Relaxed point defects in Ca14CdZnO16 (P4mm)

Each is one defect in a periodic cell, named by the atoms that it adds and removes. Nearby atoms may have rearranged, and its site needn't be the most stable one. Unless it was free, the lattice is the bulk crystal's, which may come from another functional.

Ca in place of one O atom (Ca29Cd2O31Zn2, charge -3, atomic moments summing to 1.6 μB), loosely relaxed in r2SCAN:
64
Lattice="0 0 -9.5647 0 9.502 -4.7824 9.502 0 -4.7824" pbc="T T T"
Ca 7.075 4.754 -14.369
Ca 4.758 7.074 -14.37
O 9.499 9.5 -14.352
Ca 9.331 2.338 -14.338
O 7.13 7.118 -14.344
Ca 9.49 7.147 -14.34
Ca 2.352 9.361 -14.341
O 4.803 9.466 -14.336
Ca 7.145 9.488 -14.339
O 4.741 4.741 -14.026
Zn 4.714 4.709 -12.078
O 4.74 2.371 -11.993
Ca 7.085 2.409 -11.959
O 2.363 4.731 -11.977
O 7.19 4.746 -11.99
Ca 9.474 4.74 -11.967
Ca 2.411 7.094 -11.966
Ca 7.082 7.083 -11.957
O 9.486 7.133 -11.951
O 4.746 7.191 -11.987
Ca 4.738 9.478 -11.973
O 7.117 0.014 -11.944
Ca 4.727 0.058 -11.927
O 9.424 2.378 -11.922
Ca 0.052 4.733 -11.937
O 0.014 7.115 -11.942
O 2.373 9.424 -11.92
O 7.137 9.487 -11.948
O 4.786 4.795 -10.188
Ca 2.425 2.551 -9.656
Ca 4.926 2.441 -9.57
O 7.154 2.377 -9.556
Ca 9.467 2.366 -9.581
O 9.485 4.738 -9.557
O 0.002 4.775 -9.557
Ca 2.464 4.996 -9.565
O 7.105 7.104 -9.553
Ca 9.475 7.089 -9.558
O 2.381 7.183 -9.556
Ca 2.366 9.478 -9.584
O 4.738 9.489 -9.558
Ca 7.083 9.474 -9.557
Ca 7.06 4.759 -9.537
Ca 4.766 7.076 -9.536
O 9.403 9.408 -9.541
Zn 4.509 4.509 -7.493
Cd 0.005 0.005 -7.194
Ca 7.093 2.422 -7.163
O 9.447 2.382 -7.238
Ca 2.423 7.1 -7.156
Ca 7.071 7.073 -7.16
O 2.374 9.442 -7.248
O 4.79 2.188 -7.061
Ca 2.395 2.39 -7.056
O 2.183 4.784 -7.07
O 7.351 4.751 -7.128
O 4.752 7.355 -7.132
O 2.355 2.357 -4.811
Ca 4.752 2.401 -4.788
O 7.074 2.359 -4.778
Ca 2.401 4.752 -4.787
O 2.362 7.076 -4.778
Ca 2.366 2.354 -2.607
Cd 0.022 0.02 -2.35

Cd in place of one O atom (Ca28Cd3O31Zn2, charge +2), loosely relaxed in r2SCAN:
64
Lattice="0 0 -9.5647 0 9.502 -4.7824 9.502 0 -4.7824" pbc="T T T"
Ca 7.336 4.753 -14.447
O 7.109 7.109 -14.362
Ca 4.754 7.34 -14.447
Cd 4.73 4.738 -13.637
Ca 4.751 0.045 -11.977
O 7.083 0.006 -11.964
Ca 7.102 2.399 -11.976
O 9.497 2.422 -11.968
Ca 0.045 4.751 -11.977
O 2.551 4.751 -11.951
Ca 9.459 4.751 -11.982
O 0.006 7.083 -11.965
Ca 2.4 7.102 -11.977
Ca 7.104 7.104 -11.972
O 9.497 7.08 -11.966
O 2.422 9.497 -11.968
Ca 4.751 9.461 -11.98
O 7.08 9.497 -11.965
O 4.751 2.553 -11.949
O 6.944 4.752 -11.939
O 4.752 6.95 -11.944
Zn 4.765 4.757 -11.283
Ca 2.332 0.016 -9.578
Ca 7.172 0.017 -9.577
O 4.751 0.054 -9.583
Ca 0.017 2.332 -9.578
Ca 9.485 2.331 -9.575
O 2.377 2.377 -9.575
O 7.125 2.378 -9.571
O 0.052 4.751 -9.583
O 9.442 4.752 -9.575
O 2.378 7.125 -9.572
O 7.126 7.127 -9.569
Ca 0.016 7.171 -9.577
Ca 9.486 7.171 -9.574
O 4.752 9.444 -9.575
Ca 2.331 9.485 -9.576
Ca 7.171 9.486 -9.574
Ca 4.751 2.374 -9.514
Ca 2.374 4.751 -9.516
Ca 7.13 4.751 -9.511
Ca 4.751 7.13 -9.514
O 4.752 4.753 -9.377
Cd 0 -0.001 -7.185
Ca 2.379 2.379 -7.192
Ca 7.123 2.381 -7.186
O 4.751 2.46 -7.168
O 2.458 4.751 -7.169
Zn 4.754 4.755 -7.242
O 7.05 4.752 -7.162
Ca 2.381 7.123 -7.187
O 4.752 7.052 -7.163
Ca 7.122 7.123 -7.185
Ca 4.752 2.156 -4.894
Ca 2.151 4.751 -4.897
O 0.001 0 -4.792
O 2.394 2.394 -4.805
O 7.109 2.394 -4.8
O 2.394 7.108 -4.801
Cd 0 0 -2.401
O 2.418 0.006 -2.404
O 0.006 2.418 -2.404
Ca 2.4 2.4 -2.416
O 0.001 0.001 -0.011

Cd in place of one O atom (Ca28Cd3O31Zn2, charge +4), relaxed in r2SCAN:
64
Lattice="0 0 -9.5647 0 9.502 -4.7824 9.502 0 -4.7824" pbc="T T T"
Ca 7.148 7.13 -16.686
Ca 4.769 9.477 -16.698
Ca 9.498 2.302 -14.282
O 7.091 2.403 -14.306
O 7.093 7.07 -14.323
Ca 4.756 7.225 -14.308
O 0.028 9.477 -14.301
O 4.762 9.498 -14.319
Ca 7.176 9.493 -14.318
Ca 7.279 4.73 -14.232
O 2.41 7.099 -14.249
Ca 2.381 2.361 -11.95
O 2.456 4.736 -11.964
O 4.766 6.792 -12.011
Ca 7.173 7.081 -11.959
O 7.091 0.001 -11.909
Ca 7.146 2.395 -11.894
O 4.761 2.692 -11.925
O 7.125 4.739 -11.903
O 0.021 7.077 -11.872
Ca 2.382 7.089 -11.914
O 9.469 7.094 -11.896
O 7.088 9.448 -11.905
Cd 0.013 9.486 -11.89
O 2.45 9.453 -11.875
Zn 4.696 4.74 -11.661
Ca 4.954 7.273 -9.795
Ca 2.229 4.562 -9.736
Ca 4.761 2.368 -9.558
Ca 7.149 4.741 -9.559
Ca 2.358 0.038 -9.457
O 2.397 2.347 -9.508
O 7.113 2.38 -9.492
O 0.009 4.728 -9.514
O 4.695 4.818 -9.474
Ca 0.012 7.133 -9.51
O 7.154 7.113 -9.516
Ca 9.466 7.144 -9.456
O 0.033 9.472 -9.502
Ca 2.369 9.489 -9.512
O 4.777 9.497 -9.525
O 2.496 7.016 -9.386
Zn 3.625 5.94 -8.186
Ca 4.775 0.014 -7.175
Ca 9.49 4.728 -7.158
Cd 9.458 0.034 -7.129
Ca 2.378 2.336 -7.113
O 4.773 2.283 -7.082
Ca 7.22 2.274 -7.123
O 0.031 2.39 -7.125
Cd 5.081 4.377 -7.08
Ca 0.013 4.736 -7.116
O 7.165 4.73 -7.066
O 2.549 4.776 -7.086
O 4.721 7.091 -7.119
Ca 2.129 7.398 -6.896
O 2.439 2.405 -4.753
Ca 7.205 0.004 -4.72
Ca 4.77 2.227 -4.685
Ca 0.007 2.33 -4.748
O 0.017 4.741 -4.741
Ca 2.275 4.747 -4.712
O 2.437 0.066 -2.335
O 0.028 2.39 -2.339

Cd in place of one O atom (Ca28Cd3O31Zn2, charge -2, atomic moments summing to 1 μB), loosely relaxed in r2SCAN:
64
Lattice="0 0 -9.5647 0 9.502 -4.7824 9.502 0 -4.7824" pbc="T T T"
O 9.483 7.115 -16.735
O 7.113 9.473 -16.736
O 9.473 4.738 -14.358
Ca 2.333 9.223 -14.375
O 4.738 9.484 -14.352
Ca 7.141 9.476 -14.352
Ca 9.214 2.33 -14.339
Ca 7.043 4.764 -14.33
Ca 4.765 7.042 -14.333
O 7.114 7.115 -14.347
Ca 9.477 7.138 -14.347
O 9.49 9.486 -14.348
O 4.812 2.163 -12.025
Ca 7.091 2.389 -11.957
Zn 4.727 4.72 -11.968
O 7.324 4.745 -11.963
O 2.16 4.766 -11.953
Ca 2.394 7.085 -11.955
Ca 7.098 7.094 -11.964
O 4.746 7.323 -11.964
O 2.368 9.485 -11.966
O 9.441 2.353 -11.904
Cd 2.32 2.333 -9.575
O 7.176 2.372 -9.572
Ca 9.462 2.352 -9.553
Ca 4.973 2.474 -9.603
Ca 7.123 4.776 -9.589
Ca 2.471 4.967 -9.557
Ca 4.777 7.119 -9.59
O 7.115 7.113 -9.577
Ca 9.46 7.078 -9.572
O 2.375 7.172 -9.581
O 9.416 9.415 -9.57
Ca 2.354 9.46 -9.577
O 4.726 9.497 -9.583
Ca 7.078 9.458 -9.572
O 4.817 4.816 -9.15
Cd 0.006 0.008 -7.2
Ca 4.726 0.041 -7.21
O 7.114 0.013 -7.182
O 4.751 2.333 -7.193
Ca 7.078 2.398 -7.186
O 9.445 2.376 -7.184
Ca 0.049 4.711 -7.206
O 7.152 4.746 -7.17
Ca 9.46 4.727 -7.154
Zn 4.792 4.794 -7.197
O 0.009 7.106 -7.18
Ca 2.398 7.08 -7.184
Ca 7.096 7.096 -7.177
O 4.751 7.156 -7.17
O 2.374 9.413 -7.234
Ca 4.723 9.465 -7.162
O 2.341 4.787 -7.134
Ca 2.405 2.437 -6.947
O 4.745 4.737 -5.249
O 2.363 2.362 -4.785
Ca 4.782 2.409 -4.797
O 7.031 2.365 -4.788
O 0 4.726 -4.783
Ca 2.416 4.782 -4.768
O 2.366 7.037 -4.777
Ca 2.462 2.425 -2.624
Cd 0.019 0.013 -2.373

Cd in place of one O atom (Ca28Cd3O31Zn2, charge -4, atomic moments summing to 0.9 μB), loosely relaxed in r2SCAN:
64
Lattice="0 0 -9.5647 0 9.502 -4.7824 9.502 0 -4.7824" pbc="T T T"
Ca 7.138 7.137 -16.748
Ca 9.206 2.376 -14.364
Ca 7.049 4.776 -14.387
O 9.387 4.82 -14.353
Ca 4.778 7.049 -14.387
O 7.127 7.125 -14.37
Ca 9.492 7.162 -14.389
Ca 2.376 9.2 -14.366
O 4.822 9.386 -14.353
Ca 7.163 9.491 -14.389
O 4.724 4.723 -14.027
Zn 4.893 4.892 -12.06
O 7.042 0.014 -11.966
O 4.751 2.3 -11.973
O 2.3 4.75 -11.972
O 7.092 4.795 -12.004
Ca 9.453 4.771 -11.992
O 0.015 7.04 -11.967
O 4.796 7.091 -12.004
Ca 7.14 7.139 -11.979
O 9.487 7.087 -11.992
Ca 4.771 9.452 -11.992
O 7.088 9.485 -11.991
Ca 4.722 0.012 -11.923
Ca 7.056 2.397 -11.943
Ca 0.011 4.72 -11.923
Ca 2.398 7.054 -11.943
O 9.275 2.587 -11.829
O 2.587 9.272 -11.828
O 4.797 4.796 -10.149
O 9.363 9.362 -9.808
Ca 9.447 2.372 -9.571
Ca 4.907 2.476 -9.586
Ca 7.086 4.766 -9.558
Ca 2.478 4.902 -9.587
Ca 4.768 7.086 -9.557
O 7.103 7.102 -9.57
Ca 9.469 7.091 -9.562
Ca 2.374 9.445 -9.572
Ca 7.093 9.467 -9.562
O 7.135 2.373 -9.544
O 9.449 4.753 -9.531
O 2.374 7.131 -9.544
O 4.755 9.448 -9.532
Cd 2.262 2.263 -9.419
Cd 0.237 0.235 -7.37
Zn 4.717 4.714 -7.408
Ca 7.061 2.389 -7.176
O 9.409 2.405 -7.217
O 7.257 4.766 -7.152
Ca 2.391 7.06 -7.176
O 4.767 7.257 -7.153
O 2.407 9.407 -7.217
O 4.815 2.155 -7
O 2.156 4.814 -6.998
Ca 2.52 2.522 -6.903
O 0.006 0.004 -4.75
O 7.014 2.374 -4.77
O 2.376 7.009 -4.769
O 2.346 2.344 -4.733
Ca 4.764 2.373 -4.727
Ca 2.374 4.761 -4.726
Ca 2.398 2.398 -2.527
Cd 0.024 0.023 -2.442

Cd in place of one O atom (Ca28Cd3O31Zn2, charge +3, atomic moments summing to 0.5 μB), relaxed in r2SCAN:
64
Lattice="0 0 -9.5647 0 9.502 -4.7824 9.502 0 -4.7824" pbc="T T T"
Ca 7.143 7.119 -16.699
Ca 4.762 9.497 -16.685
O 7.092 9.5 -16.696
Ca 9.5 2.313 -14.289
O 7.097 2.403 -14.304
O 2.404 7.104 -14.294
O 7.115 7.085 -14.326
Ca 4.758 7.187 -14.321
O 0.02 9.485 -14.301
O 4.761 9.495 -14.322
Ca 7.169 9.493 -14.321
Ca 7.291 4.746 -14.194
O 2.48 4.741 -11.99
O 4.76 6.882 -12.006
Ca 2.384 2.365 -11.944
Ca 7.133 2.392 -11.887
O 4.756 2.617 -11.9
O 7.07 4.746 -11.891
Ca 9.5 4.746 -11.896
O 0.028 7.084 -11.89
Ca 2.393 7.097 -11.938
Ca 7.149 7.099 -11.945
O 9.463 7.108 -11.91
Cd 0.012 9.494 -11.904
O 2.44 9.466 -11.892
O 7.097 9.465 -11.91
Zn 4.699 4.746 -11.679
Ca 4.889 7.265 -9.751
Ca 2.228 4.615 -9.731
O 4.697 4.808 -9.565
Ca 2.361 0.026 -9.487
O 2.387 2.358 -9.52
Ca 4.761 2.408 -9.511
O 7.127 2.372 -9.505
O 0.007 4.735 -9.53
Ca 7.107 4.744 -9.521
Ca 0.016 7.137 -9.525
O 7.144 7.122 -9.522
Ca 9.477 7.143 -9.486
O 0.032 9.474 -9.518
Ca 2.367 9.484 -9.526
O 4.77 9.497 -9.529
O 2.524 6.985 -9.388
Zn 3.808 5.705 -8.089
Ca 4.774 0.015 -7.177
Ca 9.498 4.732 -7.174
O 2.393 4.794 -7.175
O 4.714 7.131 -7.183
Cd 9.472 0.025 -7.132
O 4.782 2.311 -7.1
Ca 7.21 2.295 -7.14
O 0.02 2.397 -7.132
Ca 2.386 2.361 -7.132
O 7.194 4.722 -7.104
Ca 2.179 7.333 -7.008
Cd 5.129 4.382 -6.527
Ca 0.01 2.336 -4.754
O 2.423 2.386 -4.759
Ca 2.31 4.746 -4.752
Ca 7.193 0.003 -4.726
O 0.015 4.743 -4.75
Ca 4.757 2.218 -4.64
O 2.421 0.053 -2.349
O 0.03 2.389 -2.346

Cd in place of one O atom (Ca28Cd3O31Zn2, charge +1, atomic moments summing to 0.7 μB), loosely relaxed in r2SCAN:
64
Lattice="0 0 -9.5647 0 9.502 -4.7824 9.502 0 -4.7824" pbc="T T T"
Ca 7.124 7.126 -16.709
O 9.48 4.751 -14.371
O 4.75 9.482 -14.372
O 9.497 9.497 -14.374
Ca 7.151 4.758 -14.334
O 7.127 7.125 -14.326
Ca 4.76 7.155 -14.333
Cd 4.34 4.337 -13.197
O 4.705 2.265 -12.098
O 2.265 4.705 -12.097
O 7.101 0.009 -11.961
Ca 7.073 2.409 -11.98
O 9.485 2.407 -11.987
Ca 9.484 4.758 -12.015
O 0.008 7.101 -11.961
Ca 2.409 7.074 -11.98
Ca 7.246 7.247 -11.955
O 2.406 9.485 -11.987
Ca 4.757 9.482 -12.016
O 7.203 4.846 -11.838
O 4.846 7.202 -11.838
Zn 5.343 5.345 -11.358
Ca 2.356 0.001 -9.587
Ca 7.145 0.022 -9.591
Ca 9.477 2.335 -9.605
Ca 0.001 2.356 -9.587
O 2.375 2.376 -9.62
Ca 4.746 2.436 -9.63
O 7.113 2.38 -9.592
Ca 2.434 4.747 -9.632
O 4.806 4.807 -9.581
O 9.429 4.75 -9.572
Ca 0.023 7.146 -9.591
O 2.38 7.114 -9.592
Ca 9.492 7.169 -9.553
O 4.75 9.432 -9.573
Ca 2.335 9.477 -9.604
Ca 7.168 9.49 -9.553
O 7.136 7.135 -9.536
Ca 7.163 4.744 -9.426
Ca 4.744 7.166 -9.425
O 4.749 2.37 -7.268
O 2.371 4.749 -7.268
Cd 0.006 0.007 -7.192
O 7.12 0.043 -7.178
Ca 2.386 2.387 -7.24
Ca 7.111 2.389 -7.196
O 9.476 2.384 -7.207
Ca 9.485 4.737 -7.171
O 0.041 7.12 -7.179
Ca 2.387 7.112 -7.196
O 2.383 9.476 -7.206
Ca 4.736 9.485 -7.171
O 7.045 4.758 -7.104
O 4.756 7.044 -7.103
Zn 4.752 4.752 -6.935
Ca 4.776 2.113 -4.987
Ca 2.11 4.776 -4.988
O 2.381 2.381 -4.849
O 7.111 2.38 -4.799
O 2.382 7.11 -4.799
Cd 0.019 0.02 -2.411
Ca 2.343 2.343 -2.44
O 0.003 0.003 -0.01

Cd in place of one O atom (Ca28Cd3O31Zn2, charge -1, atomic moments summing to 0.5 μB), loosely relaxed in r2SCAN:
64
Lattice="0 0 -9.5647 0 9.502 -4.7824 9.502 0 -4.7824" pbc="T T T"
Cd 9.494 9.493 -16.758
O 9.497 7.107 -16.731
O 7.109 9.496 -16.731
Ca 9.173 2.323 -14.355
Ca 2.325 9.172 -14.355
O 9.494 9.492 -14.36
O 9.487 4.708 -14.343
Ca 7.015 4.763 -14.326
Ca 4.765 7.014 -14.325
O 7.115 7.113 -14.342
Ca 9.47 7.134 -14.344
O 4.71 9.487 -14.343
Ca 7.136 9.468 -14.344
Zn 4.703 4.701 -12.103
Ca 7.084 7.083 -11.955
O 4.714 2.185 -11.856
Ca 7.072 2.403 -11.946
O 2.186 4.713 -11.854
O 7.328 4.733 -11.921
Ca 2.405 7.07 -11.947
O 4.735 7.328 -11.923
Cd 2.328 2.326 -9.585
O 7.205 2.367 -9.572
Ca 9.476 2.356 -9.579
Ca 7.143 4.78 -9.584
Ca 4.782 7.141 -9.584
O 7.121 7.12 -9.565
Ca 9.458 7.071 -9.567
O 2.369 7.203 -9.573
O 9.425 9.423 -9.555
Ca 2.357 9.474 -9.579
Ca 7.072 9.457 -9.567
Ca 5.013 2.472 -9.545
Ca 2.473 5.011 -9.543
O 4.816 4.815 -9.253
Zn 4.819 4.817 -7.284
O 2.36 0.024 -7.219
Ca 4.731 0.044 -7.198
O 7.117 0.01 -7.176
O 4.768 2.327 -7.183
O 0.025 2.359 -7.219
Ca 7.087 2.398 -7.178
O 9.452 2.368 -7.203
Ca 0.044 4.729 -7.198
O 7.16 4.746 -7.185
Ca 9.466 4.725 -7.15
O 2.326 4.766 -7.183
O 0.011 7.116 -7.177
Ca 2.4 7.085 -7.178
Ca 7.098 7.097 -7.17
O 4.747 7.16 -7.186
O 2.37 9.451 -7.201
Ca 4.727 9.465 -7.15
Ca 2.446 2.445 -6.949
O 4.74 4.74 -5.372
O 4.721 0.029 -4.776
O 2.365 2.364 -4.791
Ca 4.757 2.446 -4.779
O 7.005 2.361 -4.771
O 0.031 4.72 -4.775
Ca 2.448 4.755 -4.78
O 2.363 7.003 -4.77
Ca 2.395 2.394 -2.635
Cd 0.003 0.002 -2.37

Cd in place of one O atom (Ca28Cd3O31Zn2, charge -3, atomic moments summing to 1.5 μB), loosely relaxed in r2SCAN:
64
Lattice="0 0 -9.5647 0 9.502 -4.7824 9.502 0 -4.7824" pbc="T T T"
Ca 9.255 2.347 -14.355
Ca 7.06 4.768 -14.387
Ca 4.77 7.058 -14.388
O 7.122 7.121 -14.356
Ca 9.482 7.142 -14.351
Ca 2.35 9.256 -14.355
Ca 7.145 9.481 -14.351
O 9.495 9.493 -14.353
O 9.406 4.815 -14.339
O 4.818 9.404 -14.339
O 4.741 4.74 -14.012
Zn 4.865 4.864 -12.057
O 7.116 0.004 -11.958
O 4.799 2.319 -12.012
Ca 7.082 2.396 -11.957
Ca 9.475 4.717 -11.992
O 2.321 4.798 -12.012
O 7.152 4.759 -11.995
O 0.005 7.115 -11.958
Ca 2.397 7.08 -11.956
Ca 7.111 7.11 -11.966
O 9.482 7.114 -11.955
O 4.76 7.15 -11.996
Ca 4.719 9.473 -11.991
O 7.116 9.481 -11.955
Ca 4.712 0.044 -11.914
O 9.398 2.372 -11.896
Ca 0.045 4.71 -11.915
O 2.374 9.396 -11.896
O 4.828 4.827 -10.152
O 7.169 2.371 -9.562
Ca 9.462 2.356 -9.56
Ca 4.939 2.488 -9.591
O 9.471 4.728 -9.555
Ca 2.49 4.938 -9.593
O 7.112 7.11 -9.564
Ca 9.468 7.072 -9.565
O 2.373 7.168 -9.562
O 9.404 9.402 -9.573
Ca 2.358 9.461 -9.56
O 4.73 9.469 -9.555
Ca 7.073 9.467 -9.565
Cd 2.33 2.327 -9.534
Ca 7.094 4.769 -9.545
Ca 4.771 7.092 -9.544
Zn 4.667 4.665 -7.394
Cd 0.031 0.029 -7.213
Ca 7.069 2.401 -7.175
O 9.426 2.355 -7.223
O 7.318 4.755 -7.151
Ca 2.402 7.067 -7.176
Ca 7.098 7.097 -7.173
O 4.756 7.317 -7.152
O 2.357 9.424 -7.222
O 4.797 2.171 -7.044
Ca 2.429 2.428 -6.959
O 2.172 4.795 -7.043
O 2.354 2.353 -4.768
Ca 4.77 2.398 -4.767
O 7.038 2.366 -4.781
Ca 2.399 4.77 -4.767
O 2.368 7.039 -4.781
Ca 2.432 2.431 -2.576
Cd 0.018 0.017 -2.367

Zn in place of one O atom (Ca28Cd2O31Zn3, charge +2), loosely relaxed in r2SCAN:
64
Lattice="0 0 -9.5647 0 9.502 -4.7824 9.502 0 -4.7824" pbc="T T T"
Ca 7.283 4.752 -14.417
O 7.108 7.109 -14.354
Ca 4.754 7.293 -14.423
Zn 4.725 4.753 -13.564
Ca 4.751 0.036 -11.967
O 7.083 0.005 -11.959
Ca 2.399 2.399 -11.972
Ca 7.103 2.398 -11.967
O 9.497 2.422 -11.963
O 2.562 4.75 -11.958
Ca 0.033 4.751 -11.965
Ca 9.47 4.751 -11.97
O 4.752 6.942 -11.954
O 0.005 7.082 -11.96
Ca 2.4 7.101 -11.97
Ca 7.104 7.104 -11.964
O 9.498 7.079 -11.961
Cd 0.001 9.501 -11.963
O 2.423 9.497 -11.964
Ca 4.751 9.474 -11.968
O 7.08 9.498 -11.96
O 4.751 2.562 -11.948
O 6.94 4.751 -11.942
Zn 4.766 4.75 -11.332
Ca 2.337 0.015 -9.574
O 4.751 0.033 -9.574
Ca 7.167 0.015 -9.571
Ca 0.015 2.337 -9.573
Ca 9.486 2.335 -9.57
O 2.379 2.379 -9.569
O 7.123 2.379 -9.565
O 0.028 4.75 -9.574
O 9.466 4.751 -9.568
O 2.379 7.123 -9.568
O 7.124 7.124 -9.563
Ca 0.015 7.165 -9.572
Ca 9.487 7.165 -9.569
Ca 2.336 9.486 -9.572
O 4.752 9.47 -9.568
Ca 7.165 9.487 -9.569
Ca 4.751 2.37 -9.518
Ca 2.37 4.751 -9.524
Ca 7.134 4.751 -9.517
Ca 4.751 7.133 -9.523
O 4.752 4.752 -9.413
Zn 4.754 4.755 -7.307
Ca 2.381 2.381 -7.184
Ca 7.121 2.383 -7.178
O 4.751 2.487 -7.161
O 2.486 4.75 -7.165
O 7.024 4.751 -7.157
O 4.752 7.025 -7.161
Ca 2.383 7.12 -7.182
Ca 7.12 7.12 -7.177
Ca 4.752 2.213 -4.862
Ca 2.203 4.75 -4.87
O 0.001 -0.001 -4.788
O 2.394 2.395 -4.797
O 7.109 2.394 -4.791
O 2.395 7.107 -4.795
Cd 0 -0.001 -2.397
O 2.419 0.005 -2.4
O 0.005 2.419 -2.399
O 0 0 -0.006

Zn in place of one O atom (Ca28Cd2O31Zn3, charge +4), relaxed in r2SCAN:
64
Lattice="0 0 -9.5647 0 9.502 -4.7824 9.502 0 -4.7824" pbc="T T T"
O 9.439 7.115 -16.764
O 7.083 9.418 -16.763
Ca 7.26 4.732 -14.404
Ca 9.489 7.159 -14.357
Ca 4.733 7.253 -14.392
Ca 7.156 9.492 -14.355
O 7.058 7.068 -14.347
Ca 7.361 2.134 -12.037
O 4.793 2.318 -12.019
O 7.181 4.71 -12.025
O 2.329 4.794 -12.029
Ca 7.131 7.128 -11.981
O 9.494 7.093 -11.987
O 4.707 7.178 -12.019
Ca 2.154 7.356 -12.027
Cd 0.003 9.498 -11.978
Zn 5.579 3.929 -11.599
Zn 3.958 5.542 -11.638
O 4.749 4.75 -9.967
O 7.077 2.415 -9.668
O 2.413 7.096 -9.654
Ca 2.336 0.034 -9.619
O 4.747 0.006 -9.583
O 9.501 0.004 -9.594
Ca 0.034 2.338 -9.622
O 2.401 2.398 -9.599
O 0.006 4.749 -9.585
O 9.499 4.756 -9.589
O 7.098 7.107 -9.599
Ca 9.468 7.167 -9.617
O 4.754 9.496 -9.585
Ca 7.165 9.466 -9.62
Ca 4.72 2.328 -9.494
Ca 2.313 4.731 -9.51
Ca 7.187 4.78 -9.49
Ca 4.774 7.169 -9.502
Zn 4.697 4.755 -7.309
Ca 4.741 0 -7.185
O 7.062 0.011 -7.206
Cd 9.5 0.003 -7.204
O 2.42 0.08 -7.201
O 0.069 2.391 -7.202
Ca 2.38 2.406 -7.175
Ca 7.143 2.39 -7.199
O 4.761 2.734 -7.161
Ca 0.024 4.742 -7.191
O 7.048 4.738 -7.176
O 2.492 4.766 -7.181
Ca 9.477 4.762 -7.19
O 4.735 6.777 -7.165
Ca 2.354 7.125 -7.202
Ca 7.118 7.089 -7.174
O 2.438 9.495 -7.207
Ca 4.761 9.498 -7.187
Ca 2.345 0.013 -4.79
Ca 0.009 2.349 -4.793
Ca 4.77 2.254 -4.824
O 2.443 2.438 -4.786
O 7.099 2.394 -4.798
Ca 2.241 4.773 -4.837
O 2.403 7.108 -4.798
O 0.008 2.409 -2.428
Ca 2.372 2.373 -2.419
O 0 0.002 -0.023

Zn in place of one O atom (Ca28Cd2O31Zn3, charge -2, atomic moments summing to 1 μB), relaxed in r2SCAN:
64
Lattice="0 0 -9.5647 0 9.502 -4.7824 9.502 0 -4.7824" pbc="T T T"
Ca 7.135 7.135 -16.744
O 7.197 7.198 -14.369
Ca 7.324 4.755 -14.309
Ca 4.752 7.297 -14.316
Zn 4.784 4.742 -14.038
O 7.124 0.002 -11.974
Ca 2.415 2.403 -11.987
Ca 7.04 2.45 -11.998
O 0 7.121 -11.969
Ca 2.409 7.095 -11.983
Ca 7.065 7.062 -11.993
Cd 9.498 9.498 -11.971
O 4.725 2.164 -11.887
O 2.216 4.749 -11.861
O 7.344 4.757 -11.918
O 4.734 7.312 -11.9
Zn 4.506 4.74 -11.835
O 4.727 4.747 -9.886
Ca 2.352 0.027 -9.576
O 4.754 0.049 -9.572
Ca 7.154 0.033 -9.58
Ca 0.026 2.348 -9.573
O 2.375 2.375 -9.565
Ca 4.746 2.411 -9.573
O 7.123 2.387 -9.576
Ca 9.475 2.355 -9.588
O 0.065 4.755 -9.579
Ca 7.072 4.755 -9.62
O 2.38 7.131 -9.564
Ca 4.752 7.079 -9.595
O 7.128 7.127 -9.577
Ca 0.029 7.16 -9.57
Ca 9.48 7.151 -9.588
O 4.752 9.433 -9.553
Ca 2.351 9.481 -9.579
Ca 7.154 9.481 -9.586
Ca 2.405 4.75 -9.538
O 9.449 4.753 -9.544
Cd 0.004 0.022 -7.187
O 2.373 0.007 -7.186
Ca 4.751 0.018 -7.18
O 7.129 0.004 -7.191
O 4.766 2.266 -7.218
O 0.003 2.376 -7.189
Ca 2.435 2.431 -7.17
Ca 7.082 2.404 -7.177
O 9.489 2.387 -7.192
Ca 0.027 4.748 -7.172
Ca 9.476 4.75 -7.183
O 2.266 4.761 -7.204
O 7.114 4.781 -7.239
O 0.008 7.131 -7.186
Ca 2.411 7.08 -7.169
O 4.786 7.12 -7.225
O 2.378 9.484 -7.188
Ca 4.751 9.458 -7.181
Zn 5.002 4.94 -6.743
O 0.003 0.006 -4.797
Ca 4.748 2.203 -4.815
O 2.32 2.322 -4.803
O 7.196 2.313 -4.812
Ca 2.23 4.752 -4.82
O 2.32 7.188 -4.801
O 0.003 9.501 -4.797

Zn in place of one O atom (Ca28Cd2O31Zn3, charge -4, atomic moments summing to 0.8 μB), loosely relaxed in r2SCAN:
64
Lattice="0 0 -9.5647 0 9.502 -4.7824 9.502 0 -4.7824" pbc="T T T"
Ca 7.072 4.762 -14.379
Ca 4.764 7.071 -14.379
O 7.126 7.124 -14.357
Ca 9.492 7.144 -14.365
Ca 7.146 9.49 -14.365
Ca 9.291 2.349 -14.34
O 9.429 4.804 -14.338
Ca 2.352 9.289 -14.341
O 4.807 9.429 -14.338
O 9.499 9.497 -14.285
O 4.741 4.741 -14.037
Zn 4.822 4.819 -12.063
O 4.775 2.342 -12.004
Ca 7.083 2.399 -11.951
O 2.34 4.773 -12.003
O 7.127 4.774 -11.993
Ca 9.462 4.758 -11.981
O 0.014 7.019 -11.95
Ca 2.401 7.08 -11.951
O 4.775 7.128 -11.993
Ca 7.116 7.115 -11.964
O 9.484 7.08 -11.965
Ca 4.759 9.462 -11.98
O 7.081 9.483 -11.964
Ca 4.713 0.043 -11.921
O 7.02 0.014 -11.949
O 9.368 2.516 -11.874
Ca 0.043 4.711 -11.922
O 2.517 9.364 -11.873
O 4.809 4.809 -10.151
O 9.406 9.404 -9.719
O 7.158 2.373 -9.553
Ca 9.469 2.365 -9.568
Ca 4.9 2.475 -9.58
Ca 2.477 4.899 -9.582
O 7.111 7.11 -9.559
Ca 9.477 7.093 -9.555
O 2.375 7.157 -9.552
Ca 2.368 9.468 -9.568
Ca 7.094 9.475 -9.555
Zn 2.329 2.325 -9.522
O 9.463 4.746 -9.544
Ca 7.076 4.762 -9.544
Ca 4.763 7.076 -9.543
O 4.747 9.463 -9.545
Zn 4.668 4.665 -7.397
Cd 0.085 0.082 -7.26
Ca 7.078 2.399 -7.17
O 9.434 2.401 -7.217
Ca 2.402 7.076 -7.17
Ca 7.109 7.109 -7.171
O 2.403 9.432 -7.217
O 7.306 4.757 -7.141
O 4.758 7.307 -7.143
O 4.794 2.176 -7.044
Ca 2.417 2.417 -7
O 2.176 4.792 -7.042
O 2.354 2.352 -4.766
Ca 4.748 2.394 -4.767
O 7.04 2.367 -4.777
Ca 2.394 4.747 -4.767
O 2.369 7.038 -4.777
Ca 2.405 2.404 -2.527
Cd 0.02 0.018 -2.401
